Relaxed structures from a DFT study of HCl adsorbed on bare Co(0001)

They can include metastable forms and reference structures, such as a clean host or a free molecule. Learned potentials proposed many of the starting structures, and made any amorphous part.

A slab (1 Cl, 64 Co and 1 H atoms, net moment 115.6 μB), relaxed in r2SCAN+rVV10 with the first 32 atoms held:
66
Lattice="9.8533 0 0 -4.9267 8.5332 0 0 0 23" pbc="T T F"
Co 0 1.422 5
Co 2.463 1.422 5
Co 4.927 1.422 5
Co 7.39 1.422 5
Co -1.232 3.555 5
Co 1.232 3.555 5
Co 3.695 3.555 5
Co 6.158 3.555 5
Co -2.463 5.689 5
Co 0 5.689 5
Co 2.463 5.689 5
Co 4.927 5.689 5
Co -3.695 7.822 5
Co -1.232 7.822 5
Co 1.232 7.822 5
Co 3.695 7.822 5
Co 1.232 0.711 7.001
Co 3.695 0.711 7.001
Co 6.158 0.711 7.001
Co 8.622 0.711 7.001
Co 0 2.844 7.001
Co 2.463 2.844 7.001
Co 4.927 2.844 7.001
Co 7.39 2.844 7.001
Co -1.232 4.978 7.001
Co 1.232 4.978 7.001
Co 3.695 4.978 7.001
Co 6.158 4.978 7.001
Co -2.463 7.111 7.001
Co 0 7.111 7.001
Co 2.463 7.111 7.001
Co 4.927 7.111 7.001
Co -0.036 1.438 9.05
Co 2.426 1.439 9.047
Co 4.892 1.44 9.048
Co 7.358 1.442 9.049
Co 2.428 5.711 9.049
Co -1.265 3.588 9.06
Co 1.193 3.575 9.053
Co 3.659 3.576 9.058
Co 6.125 3.582 9.058
Co -2.493 5.712 9.114
Co -0.038 5.71 9.092
Co 4.891 5.711 9.05
Co -3.715 7.832 9.07
Co -1.274 7.834 9.11
Co 1.187 7.837 9.055
Co 3.663 7.844 9.056
Co 1.204 0.727 10.975
Co 6.133 0.727 10.971
Co 8.592 0.73 10.977
Co 3.662 0.763 10.975
Co -0.032 2.852 10.971
Co 2.433 2.854 10.976
Co 4.9 2.856 10.976
Co 7.364 2.867 10.97
Co 1.239 4.975 10.974
Co 3.655 4.99 10.977
Co 6.088 4.962 11.004
Co -0.014 7.144 11.045
Co 2.436 7.136 10.963
Co 4.881 7.138 10.998
Co -1.248 4.965 11.068
Co -2.494 7.128 11.146
H 6.019 6.408 11.991
Cl -1.088 6.372 12.916

A slab (1 Cl, 64 Co and 1 H atoms, net moment 115.5 μB), relaxed in r2SCAN+rVV10 with the first 32 atoms held:
66
Lattice="9.8533 0 0 -4.9267 8.5332 0 0 0 23" pbc="T T F"
Co 0 1.422 5
Co 2.463 1.422 5
Co 4.927 1.422 5
Co 7.39 1.422 5
Co -1.232 3.555 5
Co 1.232 3.555 5
Co 3.695 3.555 5
Co 6.158 3.555 5
Co -2.463 5.689 5
Co 0 5.689 5
Co 2.463 5.689 5
Co 4.927 5.689 5
Co -3.695 7.822 5
Co -1.232 7.822 5
Co 1.232 7.822 5
Co 3.695 7.822 5
Co 1.232 0.711 7.001
Co 3.695 0.711 7.001
Co 6.158 0.711 7.001
Co 8.622 0.711 7.001
Co 0 2.844 7.001
Co 2.463 2.844 7.001
Co 4.927 2.844 7.001
Co 7.39 2.844 7.001
Co -1.232 4.978 7.001
Co 1.232 4.978 7.001
Co 3.695 4.978 7.001
Co 6.158 4.978 7.001
Co -2.463 7.111 7.001
Co 0 7.111 7.001
Co 2.463 7.111 7.001
Co 4.927 7.111 7.001
Co -3.735 7.849 9.05
Co 1.198 7.842 9.046
Co 2.431 1.446 9.059
Co 4.889 1.442 9.052
Co -0.037 1.462 9.08
Co 7.355 1.452 9.06
Co -1.262 3.576 9.124
Co 1.184 3.572 9.074
Co 3.657 3.578 9.051
Co 6.132 3.575 9.059
Co -2.488 5.704 9.066
Co -0.04 5.7 9.078
Co 2.423 5.708 9.059
Co 4.89 5.71 9.056
Co -1.268 7.844 9.052
Co 3.659 7.847 9.055
Co 1.203 0.719 10.977
Co 3.663 0.729 10.975
Co 6.123 0.723 10.968
Co 8.594 0.71 10.972
Co 7.311 2.835 11.039
Co 2.454 2.854 11.004
Co 4.887 2.858 10.96
Co 1.229 5.018 11.01
Co 3.676 4.997 10.981
Co 6.104 5.008 10.968
Co -2.492 7.14 10.971
Co -0.028 7.127 10.971
Co 2.424 7.131 10.976
Co 4.899 7.138 10.981
Co 0.004 2.843 11.135
Co -1.281 5.05 11.066
H 1.337 3.594 12.037
Cl -1.428 3.6 12.892

A slab (1 Cl, 64 Co and 1 H atoms, net moment 115.5 μB), relaxed in r2SCAN+rVV10 with the first 32 atoms held:
66
Lattice="9.8533 0 0 -4.9267 8.5332 0 0 0 23" pbc="T T F"
Co 0 1.422 5
Co 2.463 1.422 5
Co 4.927 1.422 5
Co 7.39 1.422 5
Co -1.232 3.555 5
Co 1.232 3.555 5
Co 3.695 3.555 5
Co 6.158 3.555 5
Co -2.463 5.689 5
Co 0 5.689 5
Co 2.463 5.689 5
Co 4.927 5.689 5
Co -3.695 7.822 5
Co -1.232 7.822 5
Co 1.232 7.822 5
Co 3.695 7.822 5
Co 1.232 0.711 7.001
Co 3.695 0.711 7.001
Co 6.158 0.711 7.001
Co 8.622 0.711 7.001
Co 0 2.844 7.001
Co 2.463 2.844 7.001
Co 4.927 2.844 7.001
Co 7.39 2.844 7.001
Co -1.232 4.978 7.001
Co 1.232 4.978 7.001
Co 3.695 4.978 7.001
Co 6.158 4.978 7.001
Co -2.463 7.111 7.001
Co 0 7.111 7.001
Co 2.463 7.111 7.001
Co 4.927 7.111 7.001
Co -1.274 3.575 9.048
Co 3.656 3.576 9.049
Co -0.045 5.712 9.049
Co 4.885 5.71 9.047
Co 1.187 7.849 9.049
Co -0.029 1.437 9.06
Co 2.425 1.44 9.113
Co 4.875 1.438 9.071
Co 7.346 1.447 9.05
Co 1.195 3.575 9.057
Co 6.118 3.575 9.055
Co -2.504 5.722 9.055
Co 2.42 5.712 9.059
Co -3.733 7.848 9.091
Co 3.653 7.847 9.052
Co -1.274 7.857 9.111
Co 6.121 0.73 10.977
Co 8.579 0.737 10.969
Co -0.032 2.858 10.968
Co 2.42 2.917 11.002
Co 4.908 2.868 10.999
Co 7.354 2.863 10.977
Co -1.27 4.992 10.969
Co 1.191 4.999 10.975
Co 3.662 5.007 10.977
Co 6.127 4.989 10.966
Co -2.492 7.105 11.045
Co -0.003 7.116 10.974
Co 2.423 7.134 10.977
Co 4.856 7.108 10.971
Co 1.165 0.734 11.068
Co 3.662 0.734 11.148
H 3.696 2.271 11.995
Cl -2.635 8.412 12.916

A slab (1 Cl, 64 Co and 1 H atoms, net moment 115.3 μB), relaxed in r2SCAN+rVV10 with the first 32 atoms held:
66
Lattice="9.8533 0 0 -4.9267 8.5332 0 0 0 23" pbc="T T F"
Co 0 1.422 5
Co 2.463 1.422 5
Co 4.927 1.422 5
Co 7.39 1.422 5
Co -1.232 3.555 5
Co 1.232 3.555 5
Co 3.695 3.555 5
Co 6.158 3.555 5
Co -2.463 5.689 5
Co 0 5.689 5
Co 2.463 5.689 5
Co 4.927 5.689 5
Co -3.695 7.822 5
Co -1.232 7.822 5
Co 1.232 7.822 5
Co 3.695 7.822 5
Co 1.232 0.711 7.001
Co 3.695 0.711 7.001
Co 6.158 0.711 7.001
Co 8.622 0.711 7.001
Co 0 2.844 7.001
Co 2.463 2.844 7.001
Co 4.927 2.844 7.001
Co 7.39 2.844 7.001
Co -1.232 4.978 7.001
Co 1.232 4.978 7.001
Co 3.695 4.978 7.001
Co 6.158 4.978 7.001
Co -2.463 7.111 7.001
Co 0 7.111 7.001
Co 2.463 7.111 7.001
Co 4.927 7.111 7.001
Co -0.028 1.44 9.08
Co 2.411 1.441 9.082
Co 4.885 1.448 9.056
Co 7.347 1.448 9.055
Co -1.274 3.578 9.056
Co 1.19 3.584 9.057
Co 3.654 3.579 9.055
Co 6.117 3.579 9.066
Co -2.507 5.713 9.056
Co -0.042 5.713 9.062
Co 2.421 5.714 9.063
Co 4.886 5.711 9.055
Co -1.271 7.845 9.058
Co 1.189 7.846 9.063
Co 3.649 7.844 9.052
Co -3.736 7.86 9.082
Co 3.673 0.733 10.976
Co 6.123 0.731 10.989
Co 8.57 0.73 10.969
Co -0.042 2.875 10.978
Co 2.435 2.878 10.976
Co 4.89 2.865 10.99
Co 7.353 2.865 10.99
Co -1.267 4.998 10.986
Co 1.197 5.001 10.989
Co 3.659 4.999 10.989
Co 6.121 4.998 10.99
Co -2.494 7.12 10.978
Co -0.033 7.131 10.989
Co 2.428 7.132 10.993
Co 4.881 7.118 10.971
Co 1.194 0.73 11.09
Cl 1.125 0.677 13.72
H -0.002 0.05 13.765

A slab (1 Cl, 64 Co and 1 H atoms, net moment 103.7 μB), relaxed in rev-vdW-DF2 with the first 32 atoms held:
66
Lattice="9.8918 0 0 -4.9459 8.5665 0 0 0 23.0897" pbc="T T F"
Co 0 1.428 5.019
Co 2.473 1.428 5.019
Co 4.946 1.428 5.019
Co 7.419 1.428 5.019
Co -1.237 3.569 5.019
Co 1.237 3.569 5.019
Co 3.709 3.569 5.019
Co 6.182 3.569 5.019
Co -2.473 5.711 5.019
Co 0 5.711 5.019
Co 2.473 5.711 5.019
Co 4.946 5.711 5.019
Co -3.709 7.853 5.019
Co -1.237 7.853 5.019
Co 1.237 7.853 5.019
Co 3.709 7.853 5.019
Co 1.237 0.714 7.028
Co 3.709 0.714 7.028
Co 6.182 0.714 7.028
Co 8.656 0.714 7.028
Co 0 2.855 7.028
Co 2.473 2.855 7.028
Co 4.946 2.855 7.028
Co 7.419 2.855 7.028
Co -1.237 4.997 7.028
Co 1.237 4.997 7.028
Co 3.709 4.997 7.028
Co 6.182 4.997 7.028
Co -2.473 7.139 7.028
Co 0 7.139 7.028
Co 2.473 7.139 7.028
Co 4.946 7.139 7.028
Co 0.021 1.417 9.082
Co 2.474 1.416 9.082
Co 4.956 1.423 9.067
Co 7.429 1.424 9.066
Co -1.227 3.562 9.068
Co 1.247 3.565 9.065
Co 3.721 3.562 9.066
Co 6.193 3.563 9.07
Co -2.464 5.704 9.067
Co 0.01 5.705 9.069
Co 2.483 5.705 9.069
Co 4.957 5.703 9.065
Co -1.224 7.846 9.065
Co 1.247 7.846 9.069
Co 3.718 7.846 9.062
Co -3.698 7.858 9.08
Co 3.732 0.709 11.003
Co 6.19 0.709 11.015
Co 8.646 0.707 10.997
Co 0 2.862 11.005
Co 2.487 2.864 11.002
Co 4.954 2.852 11.015
Co 7.425 2.85 11.015
Co -1.229 4.993 11.014
Co 1.245 4.995 11.014
Co 3.717 4.993 11.015
Co 6.188 4.992 11.014
Co -2.459 7.122 11.004
Co 0.01 7.133 11.015
Co 2.481 7.134 11.018
Co 4.943 7.121 10.995
Co 1.242 0.709 11.088
Cl 1.157 0.661 13.716
H -4.901 8.549 13.736

A slab (1 Cl, 64 Co and 1 H atoms, net moment 105.9 μB), relaxed in vdW-DF2 with the first 32 atoms held:
66
Lattice="10.2031 0 0 -5.1016 8.8362 0 0 0 23.8165" pbc="T T F"
Co 0 1.472 5.178
Co 2.55 1.472 5.178
Co 5.102 1.472 5.178
Co 7.652 1.472 5.178
Co -1.276 3.681 5.178
Co 1.276 3.681 5.178
Co 3.826 3.681 5.178
Co 6.377 3.681 5.178
Co -2.55 5.891 5.178
Co 0 5.891 5.178
Co 2.55 5.891 5.178
Co 5.102 5.891 5.178
Co -3.826 8.1 5.178
Co -1.276 8.1 5.178
Co 1.276 8.1 5.178
Co 3.826 8.1 5.178
Co 1.276 0.736 7.25
Co 3.826 0.736 7.25
Co 6.377 0.736 7.25
Co 8.928 0.736 7.25
Co 0 2.945 7.25
Co 2.55 2.945 7.25
Co 5.102 2.945 7.25
Co 7.652 2.945 7.25
Co -1.276 5.155 7.25
Co 1.276 5.155 7.25
Co 3.826 5.155 7.25
Co 6.377 5.155 7.25
Co -2.55 7.363 7.25
Co 0 7.363 7.25
Co 2.55 7.363 7.25
Co 5.102 7.363 7.25
Co 0.013 1.465 9.359
Co 2.565 1.465 9.358
Co 5.115 1.464 9.36
Co 7.664 1.465 9.358
Co -1.262 3.674 9.36
Co 1.288 3.674 9.36
Co 3.839 3.674 9.36
Co 6.39 3.674 9.36
Co -2.537 5.883 9.36
Co 0.013 5.883 9.36
Co 2.564 5.883 9.36
Co 5.115 5.882 9.358
Co -3.813 8.092 9.359
Co -1.262 8.092 9.36
Co 1.288 8.092 9.36
Co 3.839 8.092 9.358
Co 1.285 0.73 11.359
Co 3.835 0.73 11.361
Co 6.388 0.73 11.36
Co 8.939 0.73 11.358
Co 0.01 2.938 11.361
Co 2.561 2.938 11.361
Co 5.112 2.939 11.361
Co 7.663 2.938 11.36
Co -1.265 5.148 11.36
Co 1.286 5.148 11.361
Co 3.837 5.149 11.36
Co 6.387 5.149 11.361
Co -2.541 7.358 11.361
Co 0.01 7.357 11.361
Co 2.562 7.358 11.361
Co 5.112 7.358 11.358
H 5.062 8.788 13.791
Cl 5.031 8.775 15.095

A slab (1 Cl, 64 Co and 1 H atoms, net moment 108.5 μB), relaxed in RPBE with the first 32 atoms held:
66
Lattice="10.0524 0 0 -5.0262 8.7056 0 0 0 23.4646" pbc="T T F"
Co 0 1.451 5.101
Co 2.513 1.451 5.101
Co 5.027 1.451 5.101
Co 7.539 1.451 5.101
Co -1.257 3.627 5.101
Co 1.257 3.627 5.101
Co 3.77 3.627 5.101
Co 6.282 3.627 5.101
Co -2.513 5.804 5.101
Co 0 5.804 5.101
Co 2.513 5.804 5.101
Co 5.026 5.804 5.101
Co -3.77 7.98 5.101
Co -1.257 7.98 5.101
Co 1.257 7.98 5.101
Co 3.77 7.98 5.101
Co 1.257 0.725 7.142
Co 3.77 0.725 7.142
Co 6.282 0.725 7.142
Co 8.796 0.725 7.142
Co 0 2.901 7.142
Co 2.513 2.901 7.142
Co 5.027 2.901 7.142
Co 7.539 2.901 7.142
Co -1.257 5.079 7.142
Co 1.257 5.079 7.142
Co 3.77 5.079 7.142
Co 6.282 5.079 7.142
Co -2.513 7.255 7.142
Co 0 7.255 7.142
Co 2.513 7.255 7.142
Co 5.027 7.255 7.142
Co 5.027 1.45 9.226
Co 0.001 1.45 9.225
Co 2.515 1.45 9.225
Co 7.54 1.45 9.225
Co -1.255 3.627 9.226
Co 1.258 3.627 9.226
Co 3.771 3.627 9.225
Co 6.284 3.627 9.226
Co -2.512 5.803 9.226
Co 0.001 5.803 9.226
Co 2.514 5.803 9.226
Co 5.027 5.803 9.225
Co -3.768 7.979 9.225
Co -1.255 7.979 9.226
Co 1.258 7.979 9.226
Co 3.771 7.979 9.225
Co 1.256 0.724 11.194
Co 3.769 0.725 11.195
Co 6.284 0.725 11.195
Co 8.797 0.724 11.193
Co 0.001 2.9 11.196
Co 2.513 2.901 11.195
Co 5.027 2.901 11.194
Co 7.54 2.9 11.194
Co -1.256 5.078 11.194
Co 1.257 5.078 11.194
Co 3.771 5.079 11.195
Co 6.283 5.079 11.195
Co -2.514 7.255 11.196
Co 0.001 7.254 11.194
Co 2.515 7.255 11.196
Co 5.027 7.255 11.194
H -0.026 0.063 14.204
Cl -0.029 0.09 15.499

The free adsorbate (1 Cl and 1 H atoms), relaxed in RPBE:
2
pbc="F F F"
Cl 0.641 -0.005 -0.069
H -0.641 0.005 0.069

A slab (1 Cl, 64 Co and 1 H atoms, net moment 104 μB), relaxed in rev-vdW-DF2 with the first 32 atoms held:
66
Lattice="9.8918 0 0 -4.9459 8.5665 0 0 0 23.0897" pbc="T T F"
Co 0 1.428 5.019
Co 2.473 1.428 5.019
Co 4.946 1.428 5.019
Co 7.419 1.428 5.019
Co -1.237 3.569 5.019
Co 1.237 3.569 5.019
Co 3.709 3.569 5.019
Co 6.182 3.569 5.019
Co -2.473 5.711 5.019
Co 0 5.711 5.019
Co 2.473 5.711 5.019
Co 4.946 5.711 5.019
Co -3.709 7.853 5.019
Co -1.237 7.853 5.019
Co 1.237 7.853 5.019
Co 3.709 7.853 5.019
Co 1.237 0.714 7.028
Co 3.709 0.714 7.028
Co 6.182 0.714 7.028
Co 8.656 0.714 7.028
Co 0 2.855 7.028
Co 2.473 2.855 7.028
Co 4.946 2.855 7.028
Co 7.419 2.855 7.028
Co -1.237 4.997 7.028
Co 1.237 4.997 7.028
Co 3.709 4.997 7.028
Co 6.182 4.997 7.028
Co -2.473 7.139 7.028
Co 0 7.139 7.028
Co 2.473 7.139 7.028
Co 4.946 7.139 7.028
Co 0.008 1.431 9.08
Co 2.48 1.429 9.075
Co 4.955 1.422 9.065
Co 7.429 1.42 9.068
Co -1.221 3.56 9.069
Co 1.246 3.564 9.093
Co 3.712 3.559 9.072
Co 6.192 3.565 9.061
Co -2.463 5.705 9.062
Co 0.015 5.701 9.073
Co 2.474 5.701 9.07
Co 4.954 5.708 9.065
Co -3.702 7.848 9.07
Co -1.229 7.845 9.058
Co 1.246 7.848 9.062
Co 3.721 7.846 9.066
Co 1.252 0.684 11.022
Co 3.721 0.704 11
Co 6.189 0.71 11.007
Co 8.648 0.706 11.029
Co 4.96 2.848 11.004
Co 7.42 2.848 10.999
Co -1.258 5.008 10.995
Co 3.742 5.007 10.992
Co 6.19 4.992 11.006
Co -2.457 7.132 11.006
Co 0.005 7.144 10.999
Co 2.473 7.137 10.998
Co 4.949 7.124 11.034
Co -0.029 2.848 11.055
Co 2.514 2.829 11.063
Co 1.242 5.035 11.059
H 4.955 8.545 12.011
Cl 1.252 3.572 12.869

A slab (1 Cl, 64 Co and 1 H atoms, net moment 106.1 μB), relaxed in vdW-DF2 with the first 32 atoms held:
66
Lattice="10.2031 0 0 -5.1016 8.8362 0 0 0 23.8165" pbc="T T F"
Co 0 1.472 5.178
Co 2.55 1.472 5.178
Co 5.102 1.472 5.178
Co 7.652 1.472 5.178
Co -1.276 3.681 5.178
Co 1.276 3.681 5.178
Co 3.826 3.681 5.178
Co 6.377 3.681 5.178
Co -2.55 5.891 5.178
Co 0 5.891 5.178
Co 2.55 5.891 5.178
Co 5.102 5.891 5.178
Co -3.826 8.1 5.178
Co -1.276 8.1 5.178
Co 1.276 8.1 5.178
Co 3.826 8.1 5.178
Co 1.276 0.736 7.25
Co 3.826 0.736 7.25
Co 6.377 0.736 7.25
Co 8.928 0.736 7.25
Co 0 2.945 7.25
Co 2.55 2.945 7.25
Co 5.102 2.945 7.25
Co 7.652 2.945 7.25
Co -1.276 5.155 7.25
Co 1.276 5.155 7.25
Co 3.826 5.155 7.25
Co 6.377 5.155 7.25
Co -2.55 7.363 7.25
Co 0 7.363 7.25
Co 2.55 7.363 7.25
Co 5.102 7.363 7.25
Co 6.382 3.68 9.345
Co -2.546 5.888 9.347
Co -1.273 8.094 9.342
Co 1.28 8.098 9.347
Co 0.005 1.481 9.375
Co 2.553 1.478 9.371
Co 5.108 1.47 9.352
Co 7.659 1.466 9.359
Co -1.261 3.673 9.361
Co 1.282 3.678 9.394
Co 3.821 3.672 9.364
Co 0.014 5.881 9.366
Co 2.546 5.88 9.36
Co 5.106 5.892 9.354
Co -3.824 8.097 9.358
Co 3.835 8.096 9.352
Co 3.836 0.726 11.342
Co 5.116 2.939 11.347
Co 7.648 2.937 11.342
Co 6.381 5.149 11.349
Co -1.309 5.171 11.336
Co 3.865 5.17 11.332
Co -2.53 7.356 11.347
Co 0.001 7.373 11.342
Co 2.544 7.362 11.337
Co 1.293 0.699 11.37
Co 6.383 0.734 11.352
Co 8.914 0.731 11.382
Co -0.047 2.94 11.411
Co 2.603 2.912 11.422
Co 1.28 5.209 11.418
Co 5.101 7.348 11.386
H 5.104 8.819 12.341
Cl 1.289 3.682 13.329

A slab (1 Cl, 64 Co and 1 H atoms, net moment 108.8 μB), relaxed in RPBE with the first 32 atoms held:
66
Lattice="10.0524 0 0 -5.0262 8.7056 0 0 0 23.4646" pbc="T T F"
Co 0 1.451 5.101
Co 2.513 1.451 5.101
Co 5.027 1.451 5.101
Co 7.539 1.451 5.101
Co -1.257 3.627 5.101
Co 1.257 3.627 5.101
Co 3.77 3.627 5.101
Co 6.282 3.627 5.101
Co -2.513 5.804 5.101
Co 0 5.804 5.101
Co 2.513 5.804 5.101
Co 5.026 5.804 5.101
Co -3.77 7.98 5.101
Co -1.257 7.98 5.101
Co 1.257 7.98 5.101
Co 3.77 7.98 5.101
Co 1.257 0.725 7.142
Co 3.77 0.725 7.142
Co 6.282 0.725 7.142
Co 8.796 0.725 7.142
Co 0 2.901 7.142
Co 2.513 2.901 7.142
Co 5.027 2.901 7.142
Co 7.539 2.901 7.142
Co -1.257 5.079 7.142
Co 1.257 5.079 7.142
Co 3.77 5.079 7.142
Co 6.282 5.079 7.142
Co -2.513 7.255 7.142
Co 0 7.255 7.142
Co 2.513 7.255 7.142
Co 5.027 7.255 7.142
Co 7.542 1.447 9.225
Co 0.001 1.459 9.237
Co 2.511 1.457 9.236
Co 5.028 1.45 9.218
Co -1.247 3.621 9.227
Co 3.762 3.621 9.229
Co 6.284 3.627 9.213
Co -2.511 5.802 9.216
Co 0.008 5.797 9.23
Co 2.507 5.797 9.227
Co 5.027 5.806 9.222
Co -3.769 7.98 9.224
Co -1.259 7.977 9.212
Co 1.258 7.98 9.216
Co 3.774 7.978 9.218
Co 1.259 3.626 9.255
Co 1.265 0.694 11.207
Co 3.774 0.718 11.177
Co 6.286 0.725 11.185
Co 8.786 0.721 11.213
Co -0.036 2.899 11.246
Co 5.035 2.898 11.181
Co 7.535 2.896 11.177
Co -1.285 5.093 11.174
Co 1.258 5.12 11.247
Co 3.799 5.093 11.171
Co 6.284 5.076 11.183
Co 5.024 7.247 11.216
Co -2.499 7.25 11.185
Co -0.001 7.263 11.177
Co 2.506 7.255 11.175
Co 2.548 2.879 11.253
H 5.022 8.691 12.19
Cl 1.269 3.637 13.101
